Relaxed structures from a DFT study of the aqueous cleavage of the Ge-N bond of Ge(OH)3-NH2 (a cluster model of the oxidised surface of a nitride of Ge) by HF2⁻; 3 further explicit waters

They can include metastable forms and fragments. Learned potentials proposed many of the starting structures.

The reactants' complex (2 F, 1 Ge, 12 H, 1 N and 6 O atoms, charge -1, singlet), relaxed in B3LYP-D4 in a continuum of water:
22
pbc="F F F"
O -0.21 -1.743 -0.971
Ge -1.011 -1.363 0.541
O -0.124 -1.744 2.013
O -2.552 -2.216 0.692
N -1.359 0.529 0.555
F 0.761 1.841 1.345
F 2.14 -0.882 -1.012
O 2.145 -0.38 1.603
O 1.459 1.668 -1.215
O -1.112 1.562 -2.111
H 0.755 -1.399 -1.006
H 0.774 -1.296 1.97
H -3.074 -2.204 -0.127
H -2.191 0.755 1.113
H -0.519 1.071 0.948
H -1.499 0.876 -0.419
H 2.248 -0.608 0.643
H 1.691 0.505 1.578
H 1.238 1.834 -0.264
H 1.763 0.724 -1.214
H -1.179 0.863 -2.778
H -0.144 1.608 -1.884

The products' complex (2 F, 1 Ge, 12 H, 1 N and 6 O atoms, charge -1, singlet), relaxed in B3LYP-D4 in a continuum of water:
22
pbc="F F F"
O -3.329 -0.067 -1.39
Ge -1.679 -0.266 -0.663
O -1.413 -0.145 1.131
O -1.251 1.493 -1.039
N 1.94 0.805 1.081
F -2.127 -2.095 -0.348
F -0.258 2.205 1.371
O 0.678 -1.658 2
O 2.122 0.252 -1.717
O -0.334 -0.888 -1.732
H -3.785 -0.922 -1.372
H -1.041 0.754 1.342
H -0.84 1.906 -0.247
H 2.108 0.687 0.059
H 1.7 -0.122 1.481
H 2.778 1.179 1.534
H 0.807 -2.389 1.378
H -0.142 -1.197 1.683
H 2.076 1.03 -2.292
H 1.218 -0.157 -1.767
H -0.333 -1.858 -1.721
H 1.105 1.451 1.228

An intermediate (2 F, 1 Ge, 12 H, 1 N and 6 O atoms, charge -1, singlet), relaxed in B3LYP-D4 in a continuum of water:
22
pbc="F F F"
O 1.5 0.242 0.424
Ge -0.056 0.91 1.03
O -0.079 2.452 1.96
O -1.541 -0.069 0.888
N 0.336 -0.013 2.813
F -0.379 1.849 -0.568
F -0.041 -1.647 -2.546
O 1.015 -2.519 -0.29
O -2.249 -0.672 -1.674
O 1.308 0.573 -2.363
H 1.596 0.395 -0.545
H -0.251 3.197 1.362
H -1.822 -0.193 -0.057
H 0.427 -1.026 2.69
H 1.208 0.325 3.233
H -0.413 0.146 3.494
H 0.603 -2.251 -1.153
H 1.251 -1.661 0.112
H -1.399 -1.051 -2.052
H -2.45 0.1 -2.223
H 0.627 1.196 -2.049
H 0.81 -0.284 -2.486

An intermediate (2 F, 1 Ge, 12 H, 1 N and 6 O atoms, charge -1, singlet), relaxed in B3LYP-D4 in a continuum of water:
22
pbc="F F F"
O -3.137 0.094 -0.553
Ge -1.385 -0.518 -0.678
O -0.896 0.025 1.053
O -0.767 1.099 -1.405
N 0.491 -1.343 -0.824
F -1.632 -1.167 -2.424
F -1.92 -2.211 -0.066
O 1.209 -0.65 2.541
O 2.768 0.313 0.431
O 1.326 2.482 -0.518
H -3.703 -0.641 -0.276
H 0.382 -0.411 2.035
H -0.829 1.066 -2.371
H 0.694 -1.571 -1.799
H 1.246 -0.73 -0.479
H 0.536 -2.216 -0.292
H 2.31 0.022 1.252
H 1.19 -0.095 3.335
H 2.292 1.132 0.155
H -1.691 0.266 1.549
H 0.524 1.982 -0.843
H 0.992 3.072 0.174
